Relaxed structures from a DFT study of the reaction O-AlMe2* + OH → O-AlMe(CH2)* + H2O (hydrogen abstraction by a radical; following O-H* + AlMe3 → O-AlMe2* + CH4; the grafted Al is bonded to one O and one OH of the surface) on α-cristobalite SiO2(101) with 4.9 single silanols per nm²

They can include metastable forms, forms that only their symmetry keeps from distorting, and reference structures, such as a clean host or a free molecule. Many lattices were held, and may come from another functional. Learned potentials proposed many of the starting structures, and made any amorphous part.

A slab (1 Al, 2 C, 22 H, 65 O and 32 Si atoms, net moment 1 μB), relaxed in r2SCAN+rVV10 with the first 40 atoms held:
122
Lattice="12.8567 0 0 -2.0524 12.6918 0 0 0 25" pbc="T T F"
H 7.08 2.814 6
H 3.353 5.987 6
H -0.375 9.16 6
H 8.755 12.333 6
H 1.73 0.184 6.474
H 10.859 3.357 6.474
H 7.132 6.53 6.474
H 3.405 9.703 6.474
O 5.86 1.102 7.332
O 2.133 4.275 7.332
O 11.262 7.448 7.332
O 7.535 10.621 7.332
Si 6.589 2.542 7.355
Si 2.862 5.715 7.355
Si -0.866 8.888 7.355
Si 8.264 12.061 7.355
Si 2.254 0.294 7.843
O 9.266 0.518 7.774
Si 11.383 3.467 7.843
O 5.539 3.691 7.774
Si 7.656 6.64 7.843
O 1.812 6.864 7.774
Si 3.929 9.813 7.843
O 10.942 10.037 7.774
O 0 2.816 7.898
O 9.129 5.989 7.898
O 5.402 9.162 7.898
O 1.675 12.335 7.898
Si 5.232 0.017 8.345
O 2.383 1.84 8.29
Si 1.505 3.19 8.345
O 11.512 5.013 8.29
Si 10.634 6.363 8.345
O 7.785 8.186 8.29
Si 6.907 9.536 8.345
O 4.058 11.358 8.29
O 7.806 2.577 8.414
O 4.078 5.75 8.414
O 0.351 8.923 8.414
O 9.48 12.096 8.414
Si 1.645 8.063 8.847
Si 9.106 1.719 8.858
O 10.408 2.674 8.868
Si 5.377 4.895 8.859
O 6.683 5.846 8.866
O 2.955 9.013 8.868
Si 10.785 11.238 8.856
O -0.776 12.201 8.862
O 5.224 0.656 9.831
O 1.525 3.855 9.807
O 10.64 7.001 9.827
O 6.98 10.163 9.827
O 1.393 7.46 10.322
O 8.912 1.153 10.366
O 5.178 4.374 10.38
O 10.632 10.658 10.354
O 0.053 2.192 11.207
Si 0.839 3.609 11.238
O 5.485 8.5 11.21
Si 4.545 0.422 11.28
O 9.196 5.34 11.26
Si 9.975 6.766 11.274
Si 6.301 9.9 11.256
O 1.715 11.701 11.266
O 5.267 11.118 11.531
O 3.564 1.651 11.639
O -0.193 4.808 11.562
O 8.958 7.973 11.615
Si 1.887 7.68 11.843
Si 9.382 1.355 11.907
Si 5.627 4.58 11.926
Si -1.763 10.895 11.894
O 3.362 7.035 12.018
O 10.863 0.781 12.161
O 7.098 3.97 12.169
O 2.044 9.239 12.199
O -0.307 10.283 12.206
O -1.661 12.472 12.229
O 9.441 2.915 12.312
Si 4.871 7.505 12.327
O 5.754 0.423 12.376
Si 12.42 1.154 12.362
O 2.003 3.65 12.353
Si 8.651 4.322 12.404
O 5.731 6.139 12.365
O 11.138 6.787 12.397
O 7.409 9.91 12.428
Si 1.259 10.645 12.434
Si -0.407 5.906 12.737
Si 5.013 12.238 12.654
O 8.342 0.51 12.842
Si 3.308 2.784 12.775
O 0.871 6.897 12.833
Si 8.778 9.095 12.783
O 9.997 10.152 12.818
O 4.579 3.789 12.87
O 4.989 8.375 13.713
O -0.176 1.853 13.813
O 1.663 11.247 13.847
O 8.864 5.016 13.864
H 5 10.436 14.017
O 4.63 11.344 14.032
H 0.735 1.774 14.141
O -0.739 5.151 14.141
O 2.96 2.043 14.159
H -0.426 4.242 14.24
H 9.777 5.057 14.183
O 8.66 8.402 14.237
H 8.476 7.457 14.267
H 4.474 8.109 14.483
Al 2.922 11.276 15.05
H 3.127 2.42 15.053
H 2.729 8.722 15.375
H 5.442 1.186 15.644
C 3.116 9.555 15.978
C 5.165 0.224 16.083
H 4.143 9.322 16.289
O 3.309 2.638 16.725
H 3.807 1.813 16.848
H 2.522 9.545 16.9
H 3.901 3.332 17.031
H 5.224 0.246 17.175

A slab (1 Al, 2 C, 20 H, 64 O and 32 Si atoms, net moment 1 μB), relaxed in r2SCAN+rVV10 with the first 40 atoms held:
119
Lattice="12.8567 0 0 -2.0524 12.6918 0 0 0 25" pbc="T T F"
H 7.08 2.814 6
H 3.353 5.987 6
H -0.375 9.16 6
H 8.755 12.333 6
H 1.73 0.184 6.474
H 10.859 3.357 6.474
H 7.132 6.53 6.474
H 3.405 9.703 6.474
O 5.86 1.102 7.332
O 2.133 4.275 7.332
O 11.262 7.448 7.332
O 7.535 10.621 7.332
Si 6.589 2.542 7.355
Si 2.862 5.715 7.355
Si -0.866 8.888 7.355
Si 8.264 12.061 7.355
Si 2.254 0.294 7.843
O 9.266 0.518 7.774
Si 11.383 3.467 7.843
O 5.539 3.691 7.774
Si 7.656 6.64 7.843
O 1.812 6.864 7.774
Si 3.929 9.813 7.843
O 10.942 10.037 7.774
O 0 2.816 7.898
O 9.129 5.989 7.898
O 5.402 9.162 7.898
O 1.675 12.335 7.898
Si 5.232 0.017 8.345
O 2.383 1.84 8.29
Si 1.505 3.19 8.345
O 11.512 5.013 8.29
Si 10.634 6.363 8.345
O 7.785 8.186 8.29
Si 6.907 9.536 8.345
O 4.058 11.358 8.29
O 7.806 2.577 8.414
O 4.078 5.75 8.414
O 0.351 8.923 8.414
O 9.48 12.096 8.414
Si 1.644 8.063 8.847
Si 9.106 1.719 8.858
O 10.408 2.673 8.867
Si 5.378 4.896 8.859
O 6.683 5.848 8.866
O 2.956 9.012 8.868
Si 10.784 11.238 8.855
O -0.775 12.199 8.863
O 5.235 0.669 9.823
O 1.531 3.838 9.818
O 10.648 7.004 9.824
O 6.968 10.153 9.833
O 1.39 7.464 10.323
O 8.914 1.152 10.366
O 5.182 4.373 10.379
O 10.614 10.661 10.351
O 0.059 2.169 11.213
O 9.209 5.328 11.243
O 5.492 8.487 11.239
O 1.746 11.672 11.221
Si 4.555 0.405 11.262
Si 0.845 3.585 11.25
Si 9.983 6.756 11.268
Si 6.309 9.886 11.273
O 3.561 1.614 11.643
O -0.18 4.788 11.578
O 8.96 7.957 11.611
O 5.274 11.1 11.565
Si 1.892 7.671 11.844
Si 9.392 1.354 11.904
Si 5.635 4.561 11.926
Si 11.094 10.88 11.887
O 3.364 7.019 12.003
O 10.866 0.764 12.157
O 7.113 3.964 12.159
O 2.053 9.228 12.212
O -0.298 10.266 12.151
O -1.659 12.452 12.247
O 9.459 2.912 12.311
Si 4.868 7.484 12.345
O 5.761 0.423 12.36
Si 12.423 1.136 12.371
O 1.999 3.607 12.382
Si 8.665 4.317 12.396
O 5.722 6.115 12.388
O 11.147 6.776 12.39
O 7.429 9.901 12.433
Si 1.261 10.637 12.398
Si -0.401 5.896 12.742
Si 5.021 12.246 12.659
O 8.347 0.518 12.843
Si 3.314 2.753 12.776
O 0.877 6.887 12.833
Si 8.79 9.072 12.785
O 10.017 10.121 12.819
O 4.594 3.741 12.852
O 4.963 8.349 13.735
O -0.189 1.839 13.821
O 8.882 5.025 13.848
O 1.625 11.285 13.8
O -0.75 5.156 14.149
H 4.957 10.491 14.087
O 4.608 11.404 14.06
H 0.717 1.78 14.165
O 2.925 2.1 14.208
H 9.791 5.038 14.181
O 8.666 8.371 14.234
H -0.406 4.263 14.279
H 8.539 7.416 14.262
H 4.568 7.995 14.539
H 3.543 1.479 14.642
Al 2.872 11.437 15.012
H 2.695 8.939 15.504
H 5.717 1.294 15.561
C 4.97 0.531 15.796
C 3.065 9.802 16.074
H 4.093 9.593 16.395
H 4.375 0.848 16.656
H 2.467 9.837 16.991
